Relaxed structures from a DFT study of SiHF3 adsorbed on Si-terminated PtSi(011) (axes b < a < c)

They can include metastable forms and reference structures, such as a clean host or a free molecule. Learned potentials proposed many of the starting structures, and made any amorphous part.

A slab (F3HPt48Si49), relaxed in rev-vdW-DF2 with the first 48 atoms held:
101
Lattice="13.2958 0 0 -5.9615 11.8844 0 0 0 25" pbc="T T F"
Si 6.135 1.099 6
Si 12.101 1.52 6
Si 1.321 4.07 6
Si 7.286 4.491 6
Si -3.494 7.041 6
Si 2.472 7.462 6
Si 4.988 10.012 6
Si -2.342 10.433 6
Pt 3.877 0.831 6.859
Pt 8.06 2.352 6.859
Pt -0.938 3.802 6.859
Pt 3.245 5.323 6.859
Pt 7.544 6.773 6.859
Pt -1.569 8.294 6.859
Pt 2.729 9.744 6.859
Pt 6.912 11.265 6.859
Pt 10.164 0.376 7.21
Pt 1.167 1.826 7.21
Pt 5.35 3.347 7.21
Pt 9.648 4.797 7.21
Pt 0.535 6.318 7.21
Pt 4.834 7.768 7.21
Pt -4.279 9.289 7.21
Pt 0.019 10.739 7.21
Si 7.906 0.108 8.069
Si 10.422 2.658 8.069
Si 3.091 3.079 8.069
Si 5.607 5.629 8.069
Si -1.723 6.051 8.069
Si 0.793 8.601 8.069
Si 6.758 9.022 8.069
Si -4.021 11.572 8.069
Si 4.608 0.151 9.099
Si 7.124 2.701 9.099
Si -0.206 3.122 9.099
Si 2.31 5.672 9.099
Si 8.275 6.093 9.099
Si -2.505 8.643 9.099
Si 3.461 9.065 9.099
Si 5.977 11.615 9.099
Pt 0.567 0.984 9.958
Pt 4.866 2.433 9.958
Pt 9.049 3.955 9.958
Pt 0.051 5.405 9.958
Pt 4.234 6.926 9.958
Pt 8.533 8.376 9.958
Pt -0.58 9.897 9.958
Pt 3.719 11.347 9.958
Pt 6.953 0.474 10.266
Pt 11.175 1.97 10.266
Pt 2.138 3.446 10.266
Pt 6.361 4.941 10.266
Pt -2.676 6.416 10.266
Pt 1.547 7.912 10.265
Pt 5.806 9.387 10.266
Pt -3.268 10.885 10.266
Si 2.845 1.304 11.117
Si 8.943 1.641 11.121
Si -1.97 4.273 11.121
Si 4.129 4.612 11.12
Si 6.512 7.244 11.121
Si -0.685 7.583 11.12
Si 1.698 10.215 11.12
Si 7.797 10.554 11.121
Si -0.438 1.228 12.287
Si 5.534 1.646 12.287
Si 8.045 4.199 12.289
Si 0.719 4.617 12.289
Si 3.232 7.169 12.288
Si 9.201 7.588 12.289
Si -1.583 10.139 12.29
Si 4.387 10.56 12.289
Pt 10.533 0.985 13.048
Pt 1.545 2.429 13.047
Pt 5.72 3.955 13.049
Pt 10.027 5.4 13.049
Pt 0.907 6.926 13.048
Pt 5.213 8.372 13.048
Pt -3.91 9.898 13.045
Pt 0.398 11.343 13.046
Pt 3.577 0.427 13.195
Pt 7.835 1.904 13.201
Pt -1.238 3.401 13.199
Pt 3.022 4.875 13.199
Pt 7.244 6.372 13.2
Pt -1.792 7.844 13.197
Pt 2.431 9.342 13.198
Pt 6.688 10.818 13.2
Si 1.294 0.175 14.158
Si 3.813 2.719 14.163
Si 9.776 3.144 14.164
Si -0.999 5.692 14.164
Si 4.963 6.115 14.163
Si 7.484 8.664 14.165
Si 0.152 9.081 14.163
Si 2.667 11.633 14.165
H -0.543 11.708 16.547
F -2.464 10.082 16.698
F 3.159 0.679 17.263
Si -1.756 11.369 17.3
F -1.409 11.07 18.818

A slab (F3HPt48Si49), relaxed in rev-vdW-DF2 with the first 48 atoms held:
101
Lattice="13.2958 0 0 -5.9615 11.8844 0 0 0 25" pbc="T T F"
Si 6.135 1.099 6
Si 12.101 1.52 6
Si 1.321 4.07 6
Si 7.286 4.491 6
Si -3.494 7.041 6
Si 2.472 7.462 6
Si 4.988 10.012 6
Si -2.342 10.433 6
Pt 3.877 0.831 6.859
Pt 8.06 2.352 6.859
Pt -0.938 3.802 6.859
Pt 3.245 5.323 6.859
Pt 7.544 6.773 6.859
Pt -1.569 8.294 6.859
Pt 2.729 9.744 6.859
Pt 6.912 11.265 6.859
Pt 10.164 0.376 7.21
Pt 1.167 1.826 7.21
Pt 5.35 3.347 7.21
Pt 9.648 4.797 7.21
Pt 0.535 6.318 7.21
Pt 4.834 7.768 7.21
Pt -4.279 9.289 7.21
Pt 0.019 10.739 7.21
Si 7.906 0.108 8.069
Si 10.422 2.658 8.069
Si 3.091 3.079 8.069
Si 5.607 5.629 8.069
Si -1.723 6.051 8.069
Si 0.793 8.601 8.069
Si 6.758 9.022 8.069
Si -4.021 11.572 8.069
Si 4.608 0.151 9.099
Si 7.124 2.701 9.099
Si -0.206 3.122 9.099
Si 2.31 5.672 9.099
Si 8.275 6.093 9.099
Si -2.505 8.643 9.099
Si 3.461 9.065 9.099
Si 5.977 11.615 9.099
Pt 0.567 0.984 9.958
Pt 4.866 2.433 9.958
Pt 9.049 3.955 9.958
Pt 0.051 5.405 9.958
Pt 4.234 6.926 9.958
Pt 8.533 8.376 9.958
Pt -0.58 9.897 9.958
Pt 3.719 11.347 9.958
Pt 6.953 0.474 10.266
Pt 11.175 1.97 10.265
Pt 2.139 3.445 10.266
Pt 6.361 4.941 10.266
Pt -2.676 6.416 10.265
Pt 1.547 7.913 10.266
Pt 5.806 9.387 10.266
Pt -3.268 10.884 10.265
Si 2.845 1.302 11.12
Si 8.943 1.641 11.121
Si -1.968 4.272 11.118
Si 4.129 4.612 11.12
Si 6.512 7.244 11.118
Si -0.685 7.583 11.121
Si 1.697 10.215 11.121
Si 7.796 10.555 11.119
Si -0.436 1.23 12.288
Si 5.534 1.647 12.288
Si 8.046 4.199 12.29
Si 0.719 4.618 12.289
Si 3.231 7.17 12.288
Si 9.203 7.589 12.288
Si -1.583 10.141 12.29
Si 4.384 10.561 12.289
Pt 10.533 0.986 13.049
Pt 1.545 2.43 13.048
Pt 5.72 3.957 13.048
Pt 10.026 5.402 13.043
Pt 0.905 6.928 13.048
Pt 5.211 8.373 13.048
Pt -3.91 9.9 13.046
Pt 0.398 11.344 13.048
Pt 3.576 0.43 13.199
Pt 7.835 1.905 13.199
Pt -1.238 3.401 13.198
Pt 3.021 4.876 13.199
Pt 7.243 6.373 13.196
Pt -1.792 7.847 13.199
Pt 2.429 9.343 13.2
Pt 6.687 10.821 13.197
Si 1.295 0.174 14.164
Si 3.815 2.721 14.162
Si 9.777 3.144 14.165
Si -0.997 5.69 14.164
Si 4.963 6.114 14.164
Si 7.48 8.668 14.154
Si 0.147 9.087 14.164
Si 2.667 11.634 14.164
F 7.915 5.586 16.69
F -3.588 7.43 16.652
H 10.36 5.007 16.885
Si 9.343 6.002 17.243
F 9.232 6.142 18.818

A slab (F3HPt48Si49), relaxed in rev-vdW-DF2 with the first 48 atoms held:
101
Lattice="13.2958 0 0 -5.9615 11.8844 0 0 0 25" pbc="T T F"
Si 6.135 1.099 6
Si 12.101 1.52 6
Si 1.321 4.07 6
Si 7.286 4.491 6
Si -3.494 7.041 6
Si 2.472 7.462 6
Si 4.988 10.012 6
Si -2.342 10.433 6
Pt 3.877 0.831 6.859
Pt 8.06 2.352 6.859
Pt -0.938 3.802 6.859
Pt 3.245 5.323 6.859
Pt 7.544 6.773 6.859
Pt -1.569 8.294 6.859
Pt 2.729 9.744 6.859
Pt 6.912 11.265 6.859
Pt 10.164 0.376 7.21
Pt 1.167 1.826 7.21
Pt 5.35 3.347 7.21
Pt 9.648 4.797 7.21
Pt 0.535 6.318 7.21
Pt 4.834 7.768 7.21
Pt -4.279 9.289 7.21
Pt 0.019 10.739 7.21
Si 7.906 0.108 8.069
Si 10.422 2.658 8.069
Si 3.091 3.079 8.069
Si 5.607 5.629 8.069
Si -1.723 6.051 8.069
Si 0.793 8.601 8.069
Si 6.758 9.022 8.069
Si -4.021 11.572 8.069
Si 4.608 0.151 9.099
Si 7.124 2.701 9.099
Si -0.206 3.122 9.099
Si 2.31 5.672 9.099
Si 8.275 6.093 9.099
Si -2.505 8.643 9.099
Si 3.461 9.065 9.099
Si 5.977 11.615 9.099
Pt 0.567 0.984 9.958
Pt 4.866 2.433 9.958
Pt 9.049 3.955 9.958
Pt 0.051 5.405 9.958
Pt 4.234 6.926 9.958
Pt 8.533 8.376 9.958
Pt -0.58 9.897 9.958
Pt 3.719 11.347 9.958
Pt 6.953 0.473 10.266
Pt 11.175 1.97 10.266
Pt 2.139 3.445 10.266
Pt 6.361 4.942 10.266
Pt -2.676 6.416 10.265
Pt 1.546 7.913 10.266
Pt 5.806 9.387 10.266
Pt -3.268 10.884 10.266
Si 2.845 1.302 11.121
Si 8.943 1.641 11.119
Si -1.97 4.273 11.119
Si 4.128 4.613 11.118
Si 6.512 7.244 11.12
Si -0.685 7.583 11.12
Si 1.697 10.216 11.121
Si 7.797 10.554 11.121
Si -0.434 1.226 12.288
Si 5.535 1.646 12.289
Si 8.046 4.2 12.289
Si 0.72 4.619 12.287
Si 3.23 7.171 12.287
Si 9.201 7.588 12.289
Si -1.583 10.142 12.289
Si 4.387 10.559 12.289
Pt 10.536 0.984 13.047
Pt 1.546 2.43 13.047
Pt 5.721 3.956 13.048
Pt 10.029 5.401 13.046
Pt 0.905 6.928 13.048
Pt 5.212 8.372 13.048
Pt -3.909 9.898 13.048
Pt 0.399 11.343 13.048
Pt 3.577 0.43 13.2
Pt 7.837 1.904 13.197
Pt -1.234 3.4 13.197
Pt 3.021 4.876 13.198
Pt 7.244 6.372 13.198
Pt -1.793 7.847 13.199
Pt 2.43 9.343 13.199
Pt 6.689 10.817 13.2
Si 1.296 0.173 14.165
Si 3.813 2.721 14.16
Si 9.782 3.144 14.156
Si -0.999 5.692 14.165
Si 4.959 6.117 14.159
Si 7.483 8.663 14.165
Si 0.148 9.087 14.164
Si 2.668 11.634 14.165
F 6.819 2.186 16.71
F 7.686 4.614 16.664
F 5.213 4.139 17.185
Si 6.695 3.612 17.392
H 7.013 3.526 18.821

A slab (F3HPt48Si49), relaxed in rev-vdW-DF2 with the first 48 atoms held:
101
Lattice="13.2958 0 0 -5.9615 11.8844 0 0 0 25" pbc="T T F"
Si 6.135 1.099 6
Si 12.101 1.52 6
Si 1.321 4.07 6
Si 7.286 4.491 6
Si -3.494 7.041 6
Si 2.472 7.462 6
Si 4.988 10.012 6
Si -2.342 10.433 6
Pt 3.877 0.831 6.859
Pt 8.06 2.352 6.859
Pt -0.938 3.802 6.859
Pt 3.245 5.323 6.859
Pt 7.544 6.773 6.859
Pt -1.569 8.294 6.859
Pt 2.729 9.744 6.859
Pt 6.912 11.265 6.859
Pt 10.164 0.376 7.21
Pt 1.167 1.826 7.21
Pt 5.35 3.347 7.21
Pt 9.648 4.797 7.21
Pt 0.535 6.318 7.21
Pt 4.834 7.768 7.21
Pt -4.279 9.289 7.21
Pt 0.019 10.739 7.21
Si 7.906 0.108 8.069
Si 10.422 2.658 8.069
Si 3.091 3.079 8.069
Si 5.607 5.629 8.069
Si -1.723 6.051 8.069
Si 0.793 8.601 8.069
Si 6.758 9.022 8.069
Si -4.021 11.572 8.069
Si 4.608 0.151 9.099
Si 7.124 2.701 9.099
Si -0.206 3.122 9.099
Si 2.31 5.672 9.099
Si 8.275 6.093 9.099
Si -2.505 8.643 9.099
Si 3.461 9.065 9.099
Si 5.977 11.615 9.099
Pt 0.567 0.984 9.958
Pt 4.866 2.433 9.958
Pt 9.049 3.955 9.958
Pt 0.051 5.405 9.958
Pt 4.234 6.926 9.958
Pt 8.533 8.376 9.958
Pt -0.58 9.897 9.958
Pt 3.719 11.347 9.958
Pt 6.953 0.473 10.266
Pt 11.176 1.97 10.265
Pt 2.139 3.444 10.265
Pt 6.361 4.942 10.267
Pt -2.676 6.416 10.267
Pt 1.546 7.913 10.266
Pt 5.806 9.387 10.266
Pt -3.268 10.884 10.266
Si 2.845 1.302 11.121
Si 8.944 1.641 11.118
Si -1.97 4.273 11.12
Si 4.128 4.614 11.118
Si 6.512 7.244 11.121
Si -0.686 7.583 11.121
Si 1.697 10.216 11.12
Si 7.796 10.554 11.121
Si -0.435 1.227 12.289
Si 5.534 1.646 12.289
Si 8.047 4.199 12.289
Si 0.72 4.619 12.288
Si 3.229 7.172 12.286
Si 9.2 7.589 12.289
Si -1.584 10.142 12.289
Si 4.387 10.56 12.288
Pt 10.536 0.985 13.05
Pt 1.545 2.431 13.047
Pt 5.722 3.956 13.047
Pt 10.027 5.402 13.048
Pt 0.904 6.929 13.048
Pt 5.212 8.373 13.046
Pt -3.91 9.899 13.049
Pt 0.398 11.343 13.048
Pt 3.577 0.43 13.201
Pt 7.836 1.903 13.194
Pt -1.236 3.4 13.198
Pt 3.021 4.876 13.197
Pt 7.244 6.372 13.201
Pt -1.794 7.848 13.2
Pt 2.43 9.344 13.199
Pt 6.689 10.818 13.2
Si 1.295 0.174 14.165
Si 3.813 2.723 14.161
Si 9.783 3.143 14.163
Si -1 5.692 14.162
Si 4.958 6.118 14.158
Si 7.481 8.663 14.165
Si 0.147 9.088 14.163
Si 2.667 11.635 14.163
H 7.7 4.482 16.492
F 6.774 2.14 16.67
F 5.282 4.179 17.13
Si 6.767 3.625 17.233
F 7.161 3.565 18.767

A slab (F3HPt48Si49), relaxed in rev-vdW-DF2 with the first 48 atoms held:
101
Lattice="13.2958 0 0 -5.9615 11.8844 0 0 0 25" pbc="T T F"
Si 6.135 1.099 6
Si 12.101 1.52 6
Si 1.321 4.07 6
Si 7.286 4.491 6
Si -3.494 7.041 6
Si 2.472 7.462 6
Si 4.988 10.012 6
Si -2.342 10.433 6
Pt 3.877 0.831 6.859
Pt 8.06 2.352 6.859
Pt -0.938 3.802 6.859
Pt 3.245 5.323 6.859
Pt 7.544 6.773 6.859
Pt -1.569 8.294 6.859
Pt 2.729 9.744 6.859
Pt 6.912 11.265 6.859
Pt 10.164 0.376 7.21
Pt 1.167 1.826 7.21
Pt 5.35 3.347 7.21
Pt 9.648 4.797 7.21
Pt 0.535 6.318 7.21
Pt 4.834 7.768 7.21
Pt -4.279 9.289 7.21
Pt 0.019 10.739 7.21
Si 7.906 0.108 8.069
Si 10.422 2.658 8.069
Si 3.091 3.079 8.069
Si 5.607 5.629 8.069
Si -1.723 6.051 8.069
Si 0.793 8.601 8.069
Si 6.758 9.022 8.069
Si -4.021 11.572 8.069
Si 4.608 0.151 9.099
Si 7.124 2.701 9.099
Si -0.206 3.122 9.099
Si 2.31 5.672 9.099
Si 8.275 6.093 9.099
Si -2.505 8.643 9.099
Si 3.461 9.065 9.099
Si 5.977 11.615 9.099
Pt 0.567 0.984 9.958
Pt 4.866 2.433 9.958
Pt 9.049 3.955 9.958
Pt 0.051 5.405 9.958
Pt 4.234 6.926 9.958
Pt 8.533 8.376 9.958
Pt -0.58 9.897 9.958
Pt 3.719 11.347 9.958
Pt 6.952 0.474 10.266
Pt 11.175 1.97 10.266
Pt 2.139 3.445 10.266
Pt 6.361 4.941 10.266
Pt -2.676 6.416 10.266
Pt 1.547 7.913 10.266
Pt 5.806 9.387 10.265
Pt -3.268 10.884 10.266
Si 2.844 1.302 11.121
Si 8.944 1.641 11.12
Si -1.97 4.273 11.121
Si 4.129 4.612 11.12
Si 6.512 7.244 11.12
Si -0.685 7.583 11.121
Si 1.697 10.216 11.118
Si 7.796 10.554 11.12
Si -0.436 1.227 12.289
Si 5.533 1.646 12.288
Si 8.047 4.198 12.288
Si 0.719 4.617 12.289
Si 3.23 7.168 12.289
Si 9.202 7.589 12.289
Si -1.584 10.141 12.288
Si 4.387 10.558 12.288
Pt 10.534 0.984 13.048
Pt 1.545 2.429 13.048
Pt 5.721 3.955 13.047
Pt 10.028 5.401 13.049
Pt 0.904 6.927 13.047
Pt 5.213 8.37 13.043
Pt -3.909 9.898 13.049
Pt 0.398 11.343 13.047
Pt 3.576 0.43 13.199
Pt 7.835 1.905 13.198
Pt -1.237 3.4 13.2
Pt 3.021 4.873 13.198
Pt 7.246 6.371 13.199
Pt -1.793 7.847 13.2
Pt 2.429 9.341 13.196
Pt 6.688 10.817 13.199
Si 1.294 0.173 14.164
Si 3.815 2.72 14.165
Si 9.777 3.144 14.164
Si -0.998 5.692 14.165
Si 4.965 6.112 14.159
Si 7.48 8.663 14.166
Si 0.147 9.088 14.162
Si 2.667 11.634 14.158
F 2.666 7.368 16.677
F 4.526 9.151 16.732
F 2.1 9.798 17.301
Si 3.194 8.657 17.436
H 3.445 8.353 18.849
